Relaxed structures from a DFT study of C on Ge's site at the 90° Shockley partial in Ge (Fd-3m)

They can include metastable forms and reference structures, such as a clean host or a free molecule. Learned potentials proposed many of the starting structures, and made any amorphous part.

The defect in the dipole's cell (CGe575, charge -1, net moment 1 μB), relaxed in r2SCAN:
576
Lattice="19.6782 -19.7375 0.0104 21.9969 19.7375 -0.0297 0 0 16.0607" pbc="T T T"
Ge 20.504 -16.857 0.027
Ge 22.785 -16.018 0.02
Ge 15.732 -13.575 0.022
Ge 22.696 -13.559 0.013
Ge 18.049 -12.741 0.02
Ge 24.975 -12.69 0.006
Ge 11.008 -10.311 0.02
Ge 18.019 -10.274 0.012
Ge 24.949 -10.247 0
Ge 20.341 -9.451 0.007
Ge 20.373 -6.987 0.005
Ge 8.612 -6.151 0.013
Ge 15.73 -6.161 0.002
Ge 22.697 -6.163 -0.003
Ge 29.578 -6.174 -0.001
Ge 36.289 -3.754 0.038
Ge 8.528 -3.672 0.003
Ge 15.834 -3.69 0.001
Ge 22.805 -3.7 -0.006
Ge 29.623 -3.727 -0.008
Ge 3.826 -2.881 0.029
Ge 18.207 -2.877 -0.003
Ge 18.526 -0.424 0.004
Ge 38.247 -0.436 0.028
Ge 1.127 0.413 0.05
Ge 35.534 2.804 0.018
Ge 7.675 2.918 -0.002
Ge 21.155 2.872 -0.006
Ge 14.359 3.024 0.014
Ge 30.619 3.579 0.039
Ge 23.504 3.699 -0.009
Ge 37.828 3.698 0.009
Ge 16.661 3.774 -0.002
Ge 30.649 6.077 0.008
Ge 16.718 6.212 0.002
Ge 23.61 6.161 -0.007
Ge 32.999 6.918 0
Ge 19.025 7.014 -0.005
Ge 25.954 6.966 -0.005
Ge 25.982 9.437 -0.003
Ge 19.042 9.463 0.002
Ge 28.318 10.247 0.01
Ge 14.45 10.279 0.015
Ge 21.348 10.285 -0.006
Ge 14.416 12.714 0.048
Ge 21.309 12.743 -0.001
Ge 28.29 12.728 0
Ge 16.699 13.544 0.009
Ge 23.616 13.563 -0.005
Ge 23.518 16.023 -0.001
Ge 18.874 16.843 0.011
Ge 31.871 -2.717 0.115
Ge 3.494 -0.416 0.092
Ge 35.898 0.349 0.084
Ge 7.951 0.449 0.078
C 31.95 -0.747 0.241
Ge 13.926 0.645 0.273
Ge 11.607 0.651 1.306
Ge 11.044 3.005 1.841
Ge 12.197 -6.088 1.946
Ge 12.233 -3.581 1.877
Ge 28.929 -0.482 1.896
Ge 31.385 0.147 1.934
Ge 24.353 0.402 1.923
Ge 8.718 7.076 1.934
Ge 17.046 -16.857 2.04
Ge 19.339 -16.017 2.036
Ge 19.235 -13.559 2.025
Ge 26.127 -13.523 1.998
Ge 14.509 -12.799 2.028
Ge 21.537 -12.732 2.018
Ge 14.504 -10.303 2.015
Ge 21.503 -10.274 2.011
Ge 28.379 -10.237 1.975
Ge 16.841 -9.464 2.023
Ge 30.692 -9.475 1.992
Ge 9.839 -9.449 2.029
Ge 23.805 -9.438 2.009
Ge 30.682 -7.054 1.991
Ge 16.876 -6.984 2.022
Ge 23.833 -6.988 2.004
Ge 9.843 -6.936 2.016
Ge 19.22 -6.168 2.015
Ge 26.142 -6.17 1.993
Ge 32.941 -6.177 2.049
Ge 5.032 -3.693 2.042
Ge 19.329 -3.699 2.016
Ge 26.237 -3.72 1.989
Ge 21.679 -2.873 2.001
Ge 28.548 -2.92 2.007
Ge 35.188 -2.858 2.035
Ge 7.354 -2.83 2.049
Ge 14.678 -2.816 1.986
Ge 34.53 -0.469 1.982
Ge 21.977 -0.418 1.982
Ge 17.494 0.428 2.033
Ge 39.363 0.416 2.018
Ge 31.796 2.646 2.011
Ge 4.266 2.887 2.022
Ge 17.72 2.887 2.01
Ge 24.664 2.856 1.984
Ge 34.21 3.521 2.007
Ge 27.061 3.632 1.976
Ge 20.043 3.709 2.004
Ge 6.51 3.771 1.983
Ge 13.273 3.904 1.995
Ge 34.171 6.039 2.004
Ge 27.131 6.114 1.989
Ge 20.145 6.167 2.002
Ge 13.298 6.311 2.006
Ge 29.496 6.9 2.034
Ge 22.466 6.994 2
Ge 15.605 7.051 2.008
Ge 29.51 9.408 2.017
Ge 15.603 9.481 2.018
Ge 22.497 9.457 2.004
Ge 17.898 10.293 2.008
Ge 24.821 10.276 2.002
Ge 17.855 12.737 2.014
Ge 24.792 12.744 2.006
Ge 20.146 13.563 2.008
Ge 27.115 13.573 2.007
Ge 20.043 16.013 2.009
Ge 22.325 16.848 2.005
Ge 22.013 19.311 2.017
Ge 32.933 -3.728 2.094
Ge 15.179 -0.384 2.083
Ge 4.668 0.433 2.099
Ge 7.084 -0.357 2.203
Ge 11.74 -0.356 3.61
Ge 11.129 -2.766 3.912
Ge 25.412 -0.428 3.946
Ge 27.751 0.351 3.877
Ge 35.873 0.359 3.904
Ge 9.888 3.859 3.862
Ge 9.874 6.284 3.918
Ge 20.514 -16.852 4.044
Ge 22.792 -16.011 4.039
Ge 15.738 -13.579 4.031
Ge 22.691 -13.559 4.027
Ge 18.055 -12.745 4.031
Ge 24.978 -12.726 4.017
Ge 11.006 -10.32 4.031
Ge 18.026 -10.279 4.025
Ge 24.94 -10.282 4.012
Ge 20.347 -9.455 4.019
Ge 27.232 -9.461 3.992
Ge 13.334 -9.438 4.013
Ge 20.381 -6.993 4.016
Ge 27.236 -7.035 3.999
Ge 13.35 -6.931 3.988
Ge 29.544 -6.298 3.999
Ge 22.701 -6.161 4.01
Ge 8.681 -6.063 4.035
Ge 15.712 -6.132 4.027
Ge 29.579 -3.896 3.999
Ge 22.81 -3.703 4.003
Ge 36.305 -3.737 4.029
Ge 15.789 -3.649 4.033
Ge 8.668 -3.539 4.028
Ge 3.798 -2.891 4.04
Ge 18.184 -2.861 4.025
Ge 25.134 -2.88 3.99
Ge 3.473 -0.425 4.049
Ge 38.245 -0.425 4.012
Ge 1.145 0.422 4.032
Ge 20.88 0.418 4.024
Ge 28.189 2.781 4.006
Ge 35.515 2.815 4.013
Ge 14.294 2.913 3.978
Ge 21.168 2.874 4.007
Ge 7.622 3.018 4.018
Ge 16.606 3.72 4.012
Ge 23.52 3.696 3.993
Ge 37.821 3.694 4.009
Ge 30.669 5.993 4.041
Ge 16.696 6.176 4.013
Ge 23.623 6.164 4
Ge 33.002 6.903 4.013
Ge 19.007 6.991 4.008
Ge 25.971 6.97 3.994
Ge 12.16 7.085 4.008
Ge 19.032 9.444 4.01
Ge 12.151 9.505 4.011
Ge 26.002 9.451 4.003
Ge 14.453 10.296 4.018
Ge 21.337 10.273 4.012
Ge 28.342 10.282 4.012
Ge 14.423 12.73 4.032
Ge 21.3 12.731 4.014
Ge 28.337 12.782 4.009
Ge 16.706 13.557 4.02
Ge 23.605 13.553 4.012
Ge 23.499 16.011 4.011
Ge 18.89 16.854 4.016
Ge 18.504 -0.406 4.081
Ge 14.036 0.449 4.061
Ge 30.659 3.449 4.075
Ge 31.81 -3 4.157
Ge 8.048 0.628 4.307
Ge 31.342 -0.617 4.524
Ge 10.359 0.642 5.346
Ge 29.027 -0.629 5.697
Ge 10.923 2.985 5.87
Ge 19.229 -13.565 6.043
Ge 26.123 -13.509 6.039
Ge 14.554 -12.746 6.036
Ge 21.532 -12.739 6.037
Ge 14.527 -10.268 6.02
Ge 21.496 -10.281 6.031
Ge 28.386 -10.253 5.995
Ge 9.838 -9.457 6.038
Ge 23.799 -9.451 6.019
Ge 30.684 -9.451 6.029
Ge 16.86 -9.448 6.029
Ge 16.892 -6.978 6.023
Ge 23.823 -7.002 6.018
Ge 30.681 -7.029 6.032
Ge 9.842 -6.949 6.037
Ge 19.234 -6.164 6.021
Ge 26.13 -6.192 6.006
Ge 12.19 -6.096 6.012
Ge 26.206 -3.752 6
Ge 5.014 -3.716 6.037
Ge 19.346 -3.702 6.018
Ge 12.219 -3.591 5.987
Ge 28.512 -2.995 5.979
Ge 21.695 -2.87 6.011
Ge 35.179 -2.903 6.04
Ge 7.315 -2.826 6.026
Ge 22.01 -0.419 6.014
Ge 34.953 -0.429 5.999
Ge 24.357 0.415 5.977
Ge 39.394 0.419 6.008
Ge 4.27 2.898 6.037
Ge 17.705 2.882 6.024
Ge 24.653 2.869 6.004
Ge 20.039 3.702 6.012
Ge 27.032 3.666 5.995
Ge 34.32 3.655 6.035
Ge 6.52 3.793 6.047
Ge 13.233 3.75 5.994
Ge 27.12 6.136 6.007
Ge 34.233 6.13 6.023
Ge 13.266 6.197 6
Ge 20.142 6.165 6.015
Ge 29.486 6.91 6.02
Ge 15.568 7.013 6.015
Ge 22.469 6.984 6.01
Ge 8.732 7.051 5.954
Ge 22.496 9.447 6.016
Ge 29.507 9.413 6.015
Ge 15.582 9.459 6.024
Ge 17.889 10.264 6.015
Ge 24.821 10.261 6.013
Ge 17.855 12.708 6.014
Ge 24.786 12.729 6.015
Ge 20.142 13.559 6.021
Ge 27.107 13.552 6.017
Ge 20.049 16.015 6.022
Ge 22.334 16.851 6.023
Ge 22.064 19.321 6.025
Ge 17.027 -16.86 6.055
Ge 19.327 -16.025 6.052
Ge 32.979 -6.247 6.077
Ge 32.958 -3.829 6.123
Ge 14.632 -2.814 6.066
Ge 6.801 -0.386 6.136
Ge 4.495 0.429 6.083
Ge 17.322 0.435 6.09
Ge 32.005 2.761 6.119
Ge 14.896 -0.344 6.2
Ge 32.642 0.352 6.367
Ge 10.227 -0.391 7.625
Ge 27.981 0.329 7.802
Ge 10.849 -2.805 7.919
Ge 25.545 -0.432 7.933
Ge 9.89 3.844 7.912
Ge 22.696 -13.559 8.045
Ge 24.974 -12.692 8.038
Ge 18.022 -10.27 8.043
Ge 24.948 -10.249 8.031
Ge 13.344 -9.459 8.029
Ge 20.344 -9.448 8.038
Ge 27.248 -9.429 8.002
Ge 13.377 -6.97 8.004
Ge 20.376 -6.985 8.035
Ge 27.269 -6.989 8.014
Ge 8.611 -6.153 8.043
Ge 15.731 -6.16 8.032
Ge 22.701 -6.16 8.026
Ge 29.575 -6.186 8.034
Ge 36.318 -3.788 8.023
Ge 8.526 -3.674 8.034
Ge 15.835 -3.689 8.03
Ge 22.813 -3.697 8.021
Ge 29.611 -3.741 8.034
Ge 18.208 -2.875 8.025
Ge 25.148 -2.874 8.005
Ge 18.531 -0.422 8.029
Ge 38.346 -0.432 8.031
Ge 20.87 0.419 8.001
Ge 36.041 0.38 8.002
Ge 28.22 2.797 7.97
Ge 7.674 2.917 8.029
Ge 21.159 2.873 8.021
Ge 14.358 3.025 8.043
Ge 30.633 3.567 8.049
Ge 23.511 3.697 8.013
Ge 37.828 3.706 8.044
Ge 16.658 3.781 8.027
Ge 30.657 6.067 8.034
Ge 16.714 6.222 8.028
Ge 23.614 6.159 8.02
Ge 9.865 6.266 7.963
Ge 33.002 6.925 8.025
Ge 12.163 7.043 8.003
Ge 19.024 7.016 8.023
Ge 25.96 6.961 8.019
Ge 25.984 9.432 8.024
Ge 12.157 9.464 8.008
Ge 19.039 9.465 8.028
Ge 28.325 10.23 8.032
Ge 14.456 10.264 8.045
Ge 21.346 10.284 8.024
Ge 21.307 12.741 8.029
Ge 28.292 12.717 8.026
Ge 16.716 13.516 8.022
Ge 23.615 13.561 8.026
Ge 23.517 16.022 8.031
Ge 18.892 16.837 8.032
Ge 20.506 -16.856 8.064
Ge 22.787 -16.018 8.055
Ge 15.736 -13.566 8.053
Ge 18.054 -12.737 8.051
Ge 11.008 -10.306 8.051
Ge 3.825 -2.882 8.062
Ge 3.5 -0.416 8.137
Ge 1.138 0.415 8.103
Ge 7.947 0.447 8.11
Ge 35.527 2.819 8.054
Ge 14.429 12.694 8.076
Ge 31.919 -2.98 8.162
Ge 13.926 0.646 8.302
Ge 32.485 -0.641 8.675
Ge 11.606 0.651 9.335
Ge 34.766 -0.63 9.811
Ge 12.233 -3.58 9.907
Ge 24.348 0.403 9.942
Ge 11.045 3.005 9.872
Ge 26.125 -13.527 10.03
Ge 14.501 -10.304 10.046
Ge 21.501 -10.275 10.042
Ge 28.375 -10.246 10.007
Ge 30.688 -9.49 10.024
Ge 23.804 -9.438 10.04
Ge 30.678 -7.072 10.028
Ge 23.833 -6.986 10.034
Ge 9.843 -6.936 10.047
Ge 19.219 -6.169 10.044
Ge 26.143 -6.166 10.023
Ge 12.196 -6.088 9.977
Ge 19.329 -3.7 10.043
Ge 26.238 -3.713 10.02
Ge 21.679 -2.873 10.026
Ge 14.679 -2.815 10.015
Ge 21.973 -0.418 10.005
Ge 28.808 -0.447 9.962
Ge 17.72 2.89 10.037
Ge 24.664 2.856 10.011
Ge 34.172 3.523 10.046
Ge 27.06 3.634 10.003
Ge 20.044 3.711 10.031
Ge 6.51 3.768 10.015
Ge 13.273 3.903 10.025
Ge 34.159 6.043 10.032
Ge 27.132 6.115 10.019
Ge 20.144 6.17 10.032
Ge 13.298 6.309 10.036
Ge 22.468 6.993 10.028
Ge 8.716 7.069 9.965
Ge 15.605 7.052 10.043
Ge 29.511 9.402 10.047
Ge 22.496 9.456 10.034
Ge 17.899 10.289 10.04
Ge 24.822 10.273 10.031
Ge 17.856 12.731 10.046
Ge 24.791 12.741 10.036
Ge 20.145 13.56 10.041
Ge 27.115 13.567 10.034
Ge 20.043 16.011 10.041
Ge 22.324 16.846 10.039
Ge 17.039 -16.858 10.075
Ge 19.335 -16.019 10.07
Ge 19.232 -13.561 10.058
Ge 14.502 -12.801 10.058
Ge 21.534 -12.733 10.05
Ge 16.839 -9.466 10.053
Ge 9.839 -9.449 10.06
Ge 16.874 -6.985 10.052
Ge 32.965 -6.278 10.121
Ge 5.031 -3.698 10.072
Ge 35.214 -3.018 10.053
Ge 28.551 -2.91 10.053
Ge 7.353 -2.832 10.08
Ge 15.182 -0.382 10.11
Ge 4.67 0.432 10.14
Ge 17.497 0.43 10.058
Ge 39.346 0.413 10.074
Ge 31.712 2.755 10.136
Ge 4.266 2.884 10.055
Ge 29.5 6.891 10.067
Ge 15.603 9.482 10.058
Ge 22.003 19.308 10.067
Ge 32.949 -3.86 10.168
Ge 7.084 -0.359 10.239
Ge 31.105 0.35 10.411
Ge 11.744 -0.356 11.64
Ge 11.13 -2.766 11.942
Ge 27.657 0.374 11.94
Ge 9.889 3.857 11.893
Ge 9.874 6.281 11.95
Ge 24.976 -12.729 12.047
Ge 24.937 -10.285 12.042
Ge 27.229 -9.465 12.022
Ge 13.331 -9.439 12.045
Ge 20.373 -7 12.046
Ge 27.23 -7.038 12.029
Ge 13.349 -6.931 12.02
Ge 29.538 -6.306 12.031
Ge 22.693 -6.167 12.04
Ge 29.565 -3.903 12.039
Ge 22.797 -3.709 12.031
Ge 25.118 -2.885 12.021
Ge 25.345 -0.429 11.994
Ge 38.127 -0.438 12.024
Ge 35.684 0.332 11.959
Ge 35.469 2.808 12.039
Ge 14.296 2.913 12.008
Ge 21.167 2.874 12.036
Ge 7.625 3.016 12.049
Ge 16.608 3.719 12.043
Ge 23.519 3.695 12.022
Ge 37.795 3.672 12.04
Ge 16.697 6.174 12.046
Ge 23.623 6.163 12.03
Ge 19.007 6.993 12.041
Ge 25.971 6.97 12.026
Ge 12.161 7.078 12.041
Ge 19.03 9.447 12.046
Ge 12.151 9.497 12.045
Ge 26.001 9.451 12.033
Ge 21.337 10.273 12.044
Ge 28.341 10.283 12.041
Ge 21.297 12.731 12.049
Ge 28.337 12.781 12.038
Ge 23.603 13.551 12.043
Ge 23.495 16.01 12.045
Ge 20.512 -16.855 12.076
Ge 22.79 -16.013 12.07
Ge 15.719 -13.596 12.063
Ge 22.689 -13.562 12.058
Ge 18.04 -12.758 12.062
Ge 11.004 -10.319 12.064
Ge 18.017 -10.29 12.055
Ge 20.339 -9.463 12.05
Ge 8.682 -6.063 12.065
Ge 15.711 -6.133 12.057
Ge 36.321 -3.766 12.092
Ge 15.789 -3.649 12.062
Ge 8.669 -3.54 12.059
Ge 3.796 -2.894 12.072
Ge 18.184 -2.861 12.053
Ge 3.465 -0.428 12.087
Ge 18.503 -0.405 12.108
Ge 1.13 0.417 12.078
Ge 14.039 0.449 12.091
Ge 20.878 0.418 12.051
Ge 28.164 2.8 12.053
Ge 30.649 6.037 12.116
Ge 32.994 6.905 12.051
Ge 14.456 10.275 12.076
Ge 14.428 12.703 12.118
Ge 16.708 13.533 12.065
Ge 18.888 16.852 12.05
Ge 31.792 -2.999 12.176
Ge 30.618 3.516 12.2
Ge 8.055 0.626 12.338
Ge 31.234 -0.65 12.708
Ge 10.364 0.641 13.377
Ge 28.91 -0.648 13.746
Ge 10.925 2.985 13.902
Ge 28.385 -10.253 14.025
Ge 23.792 -9.459 14.049
Ge 23.812 -7.011 14.048
Ge 26.116 -6.203 14.035
Ge 12.191 -6.095 14.043
Ge 26.174 -3.768 14.032
Ge 19.34 -3.706 14.048
Ge 12.221 -3.59 14.017
Ge 28.473 -3.023 14.015
Ge 21.687 -2.875 14.043
Ge 24.322 0.418 14.029
Ge 39.291 0.399 14.041
Ge 24.638 2.871 14.042
Ge 13.235 3.749 14.026
Ge 20.04 3.701 14.043
Ge 27.014 3.672 14.043
Ge 27.112 6.143 14.046
Ge 13.268 6.195 14.032
Ge 20.142 6.164 14.046
Ge 22.469 6.983 14.041
Ge 8.732 7.051 13.984
Ge 22.496 9.447 14.047
Ge 24.821 10.261 14.044
Ge 24.787 12.729 14.046
Ge 27.107 13.553 14.046
Ge 17.013 -16.87 14.082
Ge 19.316 -16.036 14.078
Ge 19.22 -13.575 14.073
Ge 26.124 -13.51 14.069
Ge 14.533 -12.77 14.069
Ge 21.524 -12.746 14.067
Ge 14.516 -10.285 14.05
Ge 21.489 -10.288 14.061
Ge 9.837 -9.454 14.072
Ge 16.851 -9.459 14.059
Ge 30.684 -9.454 14.059
Ge 16.885 -6.986 14.053
Ge 30.675 -7.033 14.064
Ge 9.843 -6.947 14.069
Ge 19.228 -6.17 14.052
Ge 32.952 -6.201 14.131
Ge 5.014 -3.717 14.067
Ge 35.167 -2.922 14.088
Ge 7.316 -2.827 14.056
Ge 14.633 -2.814 14.097
Ge 34.832 -0.475 14.122
Ge 21.986 -0.421 14.053
Ge 4.502 0.429 14.11
Ge 17.325 0.433 14.12
Ge 4.271 2.898 14.066
Ge 17.706 2.879 14.054
Ge 34.28 3.607 14.083
Ge 6.521 3.793 14.076
Ge 34.207 6.096 14.055
Ge 29.467 6.948 14.076
Ge 15.573 7.003 14.054
Ge 15.587 9.445 14.072
Ge 29.498 9.438 14.057
Ge 17.887 10.267 14.057
Ge 17.851 12.714 14.068
Ge 20.137 13.563 14.056
Ge 20.041 16.021 14.063
Ge 22.327 16.851 14.056
Ge 22.001 19.316 14.05
Ge 32.914 -3.762 14.185
Ge 6.805 -0.387 14.165
Ge 14.897 -0.344 14.231
Ge 31.965 2.672 14.226
Ge 32.484 0.192 14.64
Ge 10.23 -0.39 15.655
Ge 10.851 -2.805 15.949
Ge 27.959 0.315 15.863
Ge 9.89 3.845 15.942
Ge 27.25 -9.422 16.031
Ge 13.376 -6.972 16.034
Ge 27.27 -6.981 16.043
Ge 25.137 -2.877 16.042
Ge 25.529 -0.433 15.972
Ge 20.862 0.418 16.042
Ge 28.212 2.788 16.008
Ge 9.866 6.268 15.993
Ge 12.164 7.045 16.034
Ge 12.156 9.466 16.04
Ge 13.343 -9.462 16.06
